Relaxed structures: Fr2NaAlCl6

In Fr2NaAlCl6, one Na atom in 4 was replaced by Ca or Pb. All runs used one cell of 40 atoms, in which the atoms and the lattice relaxed.

Fr2NaAlCl6 (Fm-3m), relaxed in r2SCAN (our DFT code):
{"group": "Fm-3m", "cell": {"a": 10.397}, "sites": [["Al", "4b", 0, 0, 0.5], ["Cl", "24e", 0, 0, 0.2737], ["Fr", "8c", 0.25, 0.25, 0.25], ["Na", "4a", 0, 0, 0]]}

Fr2NaAlCl6 (Fm-3m), relaxed in BEEF-vdW (VASP):
{"group": "Fm-3m", "cell": {"a": 10.609}, "sites": [["Al", "4b", 0, 0, 0.5], ["Cl", "24e", 0, 0, 0.2755], ["Fr", "8c", 0.25, 0.25, 0.25], ["Na", "4a", 0, 0, 0]]}

Fr2NaAlCl6 (Fm-3m), relaxed in r2SCAN+rVV10 (our DFT code):
{"group": "Fm-3m", "cell": {"a": 10.285}, "sites": [["Al", "4b", 0, 0, 0.5], ["Cl", "24e", 0, 0, 0.2719], ["Fr", "8c", 0.25, 0.25, 0.25], ["Na", "4a", 0, 0, 0]]}

Fr2NaAlCl6 (Fm-3m), relaxed in HISS (our DFT code):
{"group": "Fm-3m", "cell": {"a": 10.381}, "sites": [["Al", "4b", 0, 0, 0.5], ["Cl", "24e", 0, 0, 0.275], ["Fr", "8c", 0.25, 0.25, 0.25], ["Na", "4a", 0, 0, 0]]}

Ca substituting for Na in Fr2NaAlCl6 (Fm-3m), 1 in 4, relaxed in r2SCAN (our DFT code):
{"group": "Pm-3m", "cell": {"a": 10.449}, "sites": [["Al", "1b", 0.5, 0.5, 0.5], ["Al", "3d", 0, 0, 0.5], ["Ca", "1a", 0, 0, 0], ["Cl", "6e", 0, 0, 0.2636], ["Cl", "6f", 0.2743, 0.5, 0.5], ["Cl", "12h", 0, 0.2266, 0.5], ["Fr", "8g", 0.2525, 0.2525, 0.2525], ["Na", "3c", 0, 0.5, 0.5]]}

Ca substituting for Na in Fr2NaAlCl6 (Fm-3m), 1 in 4, relaxed in PBEsol (our DFT code):
{"group": "Pm-3m", "cell": {"a": 10.343}, "sites": [["Al", "1b", 0.5, 0.5, 0.5], ["Al", "3d", 0, 0, 0.5], ["Ca", "1a", 0, 0, 0], ["Cl", "6e", 0, 0, 0.2631], ["Cl", "6f", 0.2728, 0.5, 0.5], ["Cl", "12h", 0, 0.2276, 0.5], ["Fr", "8g", 0.2518, 0.2518, 0.2518], ["Na", "3c", 0, 0.5, 0.5]]}

Ca substituting for Na in Fr2NaAlCl6 (Fm-3m), 1 in 4, relaxed in BEEF-vdW (VASP):
{"group": "Pm-3m", "cell": {"a": 10.668}, "sites": [["Al", "1b", 0.5, 0.5, 0.5], ["Al", "3d", 0, 0, 0.5], ["Ca", "1a", 0, 0, 0], ["Cl", "6e", 0, 0, 0.2631], ["Cl", "6f", 0.2764, 0.5, 0.5], ["Cl", "12h", 0, 0.2246, 0.5], ["Fr", "8g", 0.253, 0.253, 0.253], ["Na", "3c", 0, 0.5, 0.5]]}

Ca substituting for Na in Fr2NaAlCl6 (Fm-3m), 1 in 4, relaxed in r2SCAN+rVV10 (our DFT code):
{"group": "Pm-3m", "cell": {"a": 10.343}, "sites": [["Al", "1b", 0.5, 0.5, 0.5], ["Al", "3d", 0, 0, 0.5], ["Ca", "1a", 0, 0, 0], ["Cl", "6e", 0, 0, 0.2635], ["Cl", "6f", 0.2722, 0.5, 0.5], ["Cl", "12h", 0, 0.2285, 0.5], ["Fr", "8g", 0.2522, 0.2522, 0.2522], ["Na", "3c", 0, 0.5, 0.5]]}

Ca substituting for Na in Fr2NaAlCl6 (Fm-3m), 1 in 4, relaxed in HSE06 (our DFT code):
{"group": "Pm-3m", "cell": {"a": 10.524}, "sites": [["Al", "1b", 0.5, 0.5, 0.5], ["Al", "3d", 0, 0, 0.5], ["Ca", "1a", 0, 0, 0], ["Cl", "6e", 0, 0, 0.2636], ["Cl", "6f", 0.2753, 0.5, 0.5], ["Cl", "12h", 0, 0.2232, 0.5], ["Fr", "8g", 0.2532, 0.2532, 0.2532], ["Na", "3c", 0, 0.5, 0.5]]}

Pb substituting for Na in Fr2NaAlCl6 (Fm-3m), 1 in 4, spin-polarized, relaxed in r2SCAN (our DFT code):
{"group": "Pm-3m", "cell": {"a": 10.515}, "sites": [["Al", "1b", 0.5, 0.5, 0.5], ["Al", "3d", 0, 0, 0.5], ["Cl", "6e", 0, 0, 0.28], ["Cl", "6f", 0.2757, 0.5, 0.5], ["Cl", "12h", 0, 0.2273, 0.5], ["Fr", "8g", 0.2521, 0.2521, 0.2521], ["Na", "3c", 0, 0.5, 0.5], ["Pb", "1a", 0, 0, 0]]}

Pb substituting for Na in Fr2NaAlCl6 (Fm-3m), 1 in 4, spin-polarized, relaxed in PBEsol (our DFT code):
{"group": "Pm-3m", "cell": {"a": 10.408}, "sites": [["Al", "1b", 0.5, 0.5, 0.5], ["Al", "3d", 0, 0, 0.5], ["Cl", "6e", 0, 0, 0.2763], ["Cl", "6f", 0.2743, 0.5, 0.5], ["Cl", "12h", 0, 0.2278, 0.5], ["Fr", "8g", 0.2517, 0.2517, 0.2517], ["Na", "3c", 0, 0.5, 0.5], ["Pb", "1a", 0, 0, 0]]}

Pb substituting for Na in Fr2NaAlCl6 (Fm-3m), 1 in 4, spin-polarized, relaxed in BEEF-vdW (VASP):
{"group": "Pm-3m", "cell": {"a": 10.733}, "sites": [["Al", "1b", 0.5, 0.5, 0.5], ["Al", "3d", 0, 0, 0.5], ["Cl", "6e", 0, 0, 0.281], ["Cl", "6f", 0.2777, 0.5, 0.5], ["Cl", "12h", 0, 0.2256, 0.5], ["Fr", "8g", 0.2524, 0.2524, 0.2524], ["Na", "3c", 0, 0.5, 0.5], ["Pb", "1a", 0, 0, 0]]}

Pb substituting for Na in Fr2NaAlCl6 (Fm-3m), 1 in 4, spin-polarized, relaxed in r2SCAN+rVV10 (our DFT code):
{"group": "Pm-3m", "cell": {"a": 10.405}, "sites": [["Al", "1b", 0.5, 0.5, 0.5], ["Al", "3d", 0, 0, 0.5], ["Cl", "6e", 0, 0, 0.2789], ["Cl", "6f", 0.2737, 0.5, 0.5], ["Cl", "12h", 0, 0.229, 0.5], ["Fr", "8g", 0.2517, 0.2517, 0.2517], ["Na", "3c", 0, 0.5, 0.5], ["Pb", "1a", 0, 0, 0]]}

Pb substituting for Na in Fr2NaAlCl6 (Fm-3m), 1 in 4, spin-polarized, relaxed in HISS (our DFT code):
{"group": "Pm-3m", "cell": {"a": 10.505}, "sites": [["Al", "1b", 0.5, 0.5, 0.5], ["Al", "3d", 0, 0, 0.5], ["Cl", "6e", 0, 0, 0.2817], ["Cl", "6f", 0.2776, 0.5, 0.5], ["Cl", "12h", 0, 0.2257, 0.5], ["Fr", "8g", 0.2523, 0.2523, 0.2523], ["Na", "3c", 0, 0.5, 0.5], ["Pb", "1a", 0, 0, 0]]}

Pb substituting for Na in Fr2NaAlCl6 (Fm-3m), 1 in 4, spin-polarized, relaxed in HSE06 (our DFT code):
{"group": "Pm-3m", "cell": {"a": 10.588}, "sites": [["Al", "1b", 0.5, 0.5, 0.5], ["Al", "3d", 0, 0, 0.5], ["Cl", "6e", 0, 0, 0.2809], ["Cl", "6f", 0.2779, 0.5, 0.5], ["Cl", "12h", 0, 0.2252, 0.5], ["Fr", "8g", 0.2524, 0.2524, 0.2524], ["Na", "3c", 0, 0.5, 0.5], ["Pb", "1a", 0, 0, 0]]}
